Relaxed crystal structures

La3RuGe2 (Pnma), relaxed in r2SCAN:
{"group": "Pnma", "cell": {"a": 12.419, "b": 4.499, "c": 11.426}, "sites": [["La", "4c", 0.382, 0.25, 0.4525], ["La", "4c", 0.0636, 0.25, 0.3788], ["La", "4c", 0.2217, 0.25, 0.7103], ["Ru", "4c", 0.1208, 0.25, 0.1571], ["Ge", "4c", 0.482, 0.25, 0.6922], ["Ge", "4c", 0.2934, 0.25, 0.0168]]}

La5RuSn3 (P63/mcm), relaxed in r2SCAN:
{"group": "P6_3/mcm", "cell": {"a": 9.65, "c": 7.084}, "sites": [["La", "4d", "1/3", "2/3", 0], ["La", "6g", 0.2331, 0, 0.25], ["Sn", "6g", 0.5912, 0, 0.25], ["Ru", "2b", 0, 0, 0]]}

La3RuSn (Pnma), relaxed in r2SCAN:
{"group": "Pnma", "cell": {"a": 7.681, "b": 10.861, "c": 7.664}, "sites": [["Sn", "4c", 0.0393, 0.25, 0.9933], ["Ru", "4b", 0, 0, 0.5], ["La", "4c", 0.4923, 0.25, 0.0632], ["La", "8d", 0.2948, 0.0321, 0.7063]]}

La4RuPt3 (Pmm2), relaxed in r2SCAN:
{"group": "Pmm2", "cell": {"a": 4.012, "b": 4.508, "c": 10.935}, "sites": [["La", "1a", 0, 0, 0.145], ["La", "1b", 0, 0.5, 0.8533], ["La", "1c", 0.5, 0, 0.616], ["La", "1d", 0.5, 0.5, 0.3474], ["Ru", "1a", 0, 0, 0.3719], ["Pt", "1b", 0, 0.5, 0.5715], ["Pt", "1c", 0.5, 0, 0.8967], ["Pt", "1d", 0.5, 0.5, 0.0699]]}

La3RuPb (Pnma), relaxed in r2SCAN:
{"group": "Pnma", "cell": {"a": 8.538, "b": 4.728, "c": 15.32}, "sites": [["La", "4c", 0.0501, 0.25, 0.1254], ["La", "4c", 0.1925, 0.25, 0.5059], ["La", "4c", 0.2671, 0.25, 0.795], ["Ru", "4c", 0.1035, 0.25, 0.9312], ["Pb", "4c", 0.4406, 0.25, 0.1616]]}

La3RuIn (Pnma), relaxed in r2SCAN:
{"group": "Pnma", "cell": {"a": 7.705, "b": 10.914, "c": 7.684}, "sites": [["In", "4c", 0.0351, 0.25, 0.9929], ["Ru", "4b", 0, 0, 0.5], ["La", "4c", 0.4962, 0.25, 0.0668], ["La", "8d", 0.2852, 0.0336, 0.7151]]}

La3RuIn (Pnma), relaxed in r2SCAN:
{"group": "Pnma", "cell": {"a": 8.448, "b": 4.734, "c": 15.292}, "sites": [["La", "4c", 0.0578, 0.25, 0.1307], ["La", "4c", 0.1976, 0.25, 0.5039], ["La", "4c", 0.2603, 0.25, 0.798], ["Ru", "4c", 0.0958, 0.25, 0.9352], ["In", "4c", 0.4423, 0.25, 0.1612]]}

La5Ru3In2 (I213), relaxed in r2SCAN:
{"group": "I2_13", "cell": {"a": 10.13}, "sites": [["La", "12b", 0.4372, 0, 0.25], ["La", "8a", 0.1005, 0.1005, 0.1005], ["Ru", "12b", 0.8838, 0, 0.25], ["In", "8a", 0.293, 0.293, 0.293]]}

La3RuPb (P63/mmc), relaxed in r2SCAN:
{"group": "P6_3/mmc", "cell": {"a": 7.626, "c": 5.99}, "sites": [["La", "6h", 0.8212, 0.6424, 0.25], ["Ru", "2a", 0, 0, 0], ["Pb", "2c", "1/3", "2/3", 0.25]]}

La3RuPb (Cmcm), relaxed in r2SCAN:
{"group": "Cmcm", "cell": {"a": 4.119, "b": 14.664, "c": 10.69}, "sites": [["Ru", "4a", 0, 0, 0], ["Pb", "4c", 0, 0.2562, 0.25], ["La", "4c", 0, 0.9435, 0.25], ["La", "8f", 0, 0.6311, 0.0455]]}
